Relaxed surfaces of ZrZnN2 (I41/amd)

Miller indices refer to the conventional cell with roughly a = 4.5 Å, c = 9.6 Å. A slab's termination, or an adsorbate's site, needn't be the most stable one. Unless it was free, the lattice is the bulk crystal's, which may come from another functional.

A (001) slab (12 N, 6 Zn and 6 Zr atoms), relaxed in r2SCAN+rVV10 with the first 8 atoms held:
24
Lattice="4.383 0 0 0 4.383 0 0 0 27.2782" pbc="T T F"
N 2.191 2.191 12.278
Zr 2.191 0 12.445
Zn 0 2.191 12.445
N 0 0 12.611
N 2.191 0 14.667
Zr 0 0 14.834
Zn 2.191 2.191 14.834
N 0 2.191 15
N 0 0 7.513
Zn 2.191 0 7.709
Zr 0 2.191 7.707
N 2.191 2.191 7.836
Zn 0 0 9.781
N 0 2.191 9.806
Zr 2.191 2.191 10.053
N 2.191 0 10.204
N 0 0 17.074
Zr 0 2.191 17.225
Zn 2.191 0 17.497
N 2.191 2.191 17.472
N 0 2.191 19.442
Zn 0 0 19.569
Zr 2.191 2.191 19.571
N 2.191 0 19.765

A (101) slab (12 N, 6 Zn and 6 Zr atoms), relaxed in r2SCAN+rVV10 with the first 8 atoms held:
24
Lattice="4.383 0 0 -2.1915 5.2569 0 0 0 25.9559" pbc="T T F"
Zn 2.191 4.688 11.484
N 0 4.839 11.553
Zr 2.191 1.603 12.48
N 0 1.754 12.549
N 2.191 3.623 13.407
Zr 0 3.774 13.476
N 2.191 0.538 14.403
Zn 0 0.689 14.472
N 2.191 1.53 7.648
Zn 0 1.593 7.831
Zr 2.191 3.353 8.624
N 0 3.539 8.61
N 0 0.184 9.401
Zr 2.191 0.317 9.363
N 2.191 2.406 10.448
Zn 0 2.728 10.624
Zn 2.191 2.649 15.332
N 0 2.971 15.508
Zr 0 5.06 16.592
N 2.191 5.193 16.554
N 2.191 1.838 17.346
Zr 0 2.023 17.332
Zn 2.191 3.783 18.124
N 0 3.847 18.307

A (100) slab (20 N, 10 Zn and 10 Zr atoms), relaxed in r2SCAN+rVV10 with the first 8 atoms held:
40
Lattice="4.383 0 0 0 9.5566 0 0 0 23.7659" pbc="T T F"
Zr 0 0 11.883
N 2.191 0.166 11.883
N 0 2.223 11.883
Zr 2.191 2.389 11.883
N 2.191 4.612 11.883
Zn 0 4.778 11.883
Zn 2.191 7.167 11.883
N 0 7.334 11.883
N 2.191 0.135 7.485
N 0 2.254 7.485
N 2.191 4.515 7.542
N 0 7.431 7.542
Zr 2.191 2.416 7.595
Zn 0 4.524 7.607
Zn 2.191 7.422 7.607
Zr 0 9.529 7.595
Zn 2.191 0.096 9.691
Zn 0 2.293 9.691
N 2.191 2.485 9.683
Zr 2.191 4.814 9.668
N 0 4.952 9.721
N 2.191 6.994 9.721
Zr 0 7.131 9.668
N 0 9.461 9.683
N 0 4.952 14.045
N 2.191 6.994 14.045
Zn 2.191 0.096 14.075
Zn 0 2.293 14.075
N 2.191 2.485 14.083
Zr 2.191 4.814 14.098
Zr 0 7.131 14.098
N 0 9.461 14.083
Zr 2.191 2.416 16.171
Zn 0 4.524 16.159
N 2.191 4.515 16.224
N 0 7.431 16.224
Zn 2.191 7.422 16.159
Zr 0 9.529 16.171
N 2.191 0.135 16.281
N 0 2.254 16.281

A (211) slab (24 N, 12 Zn and 12 Zr atoms), relaxed in r2SCAN+rVV10 with the first 20 atoms held:
48
Lattice="5.6954 0 0 0.6359 8.3937 0 0 0 26.0409" pbc="T T F"
N 5.874 2.396 10.827
Zn 3.484 6.677 10.86
Zn 2.322 3.689 11.34
N 5.628 7.969 11.374
Zr 1.161 0.7 11.82
N 4.466 4.981 11.854
N 3.026 1.824 12.267
Zr 0.636 6.105 12.3
N 2.501 7.229 12.747
Zn 5.17 3.116 12.78
Zn 4.009 0.128 13.26
N 1.619 4.409 13.294
Zr 3.484 5.533 13.74
N 0.457 1.42 13.774
Zr 2.322 2.544 14.221
N 5.349 6.657 14.187
N 4.187 3.668 14.667
Zn 1.797 7.949 14.701
N 3.305 0.848 15.214
Zn 0.636 4.961 15.181
N 1.938 6.565 7.3
Zn 6.268 7.686 7.583
Zn 4.856 2.376 7.748
N 4.402 0.587 7.949
N 0.591 3.543 8.087
Zr 3.424 7.676 8.197
Zr 2.166 4.852 8.508
N 4.087 5.988 9.032
Zn 1.534 2.117 9.163
N 3.395 3.118 9.298
N 2.141 0.304 9.87
Zr 5.112 4.331 9.858
N 1.37 5.25 10.374
Zr 4.085 1.246 10.452
Zr 5.094 1.998 15.589
N 2.749 6.388 15.667
N 1.342 2.94 16.171
Zr 4.703 7.307 16.183
N 0.089 0.126 16.742
Zn 1.95 1.128 16.878
N 5.728 5.65 17.009
Zr 1.953 6.786 17.533
Zr 0.696 3.962 17.843
N 3.528 8.095 17.954
N 4.777 2.657 18.092
Zn 4.323 0.868 18.293
Zn 3.547 3.952 18.458
N 2.182 5.073 18.741

A (001) slab (20 N, 10 Zn and 10 Zr atoms), relaxed in r2SCAN+rVV10 with the first 16 atoms held:
40
Lattice="4.383 0 0 0 4.383 0 0 0 36.8349" pbc="T T F"
N 2.191 0 14.667
Zr 0 0 14.834
Zn 2.191 2.191 14.834
N 0 2.191 15
N 0 0 17.057
Zn 2.191 0 17.223
Zr 0 2.191 17.223
N 2.191 2.191 17.389
N 0 2.191 19.446
Zn 0 0 19.612
Zr 2.191 2.191 19.612
N 2.191 0 19.778
N 2.191 2.191 21.835
Zr 2.191 0 22.001
Zn 0 2.191 22.001
N 0 0 22.167
N 0 0 7.471
Zn 2.191 0 7.644
Zr 0 2.191 7.663
N 2.191 2.191 7.794
Zn 0 0 9.725
N 0 2.191 9.747
Zr 2.191 2.191 10.021
N 2.191 0 10.192
N 2.191 2.191 12.242
Zr 2.191 0 12.407
N 0 0 12.643
Zn 0 2.191 12.59
N 2.191 0 24.192
Zn 2.191 2.191 24.245
Zr 0 0 24.428
N 0 2.191 24.593
N 0 0 26.643
Zr 0 2.191 26.814
Zn 2.191 0 27.11
N 2.191 2.191 27.088
N 0 2.191 29.041
Zn 0 0 29.191
Zr 2.191 2.191 29.172
N 2.191 0 29.364
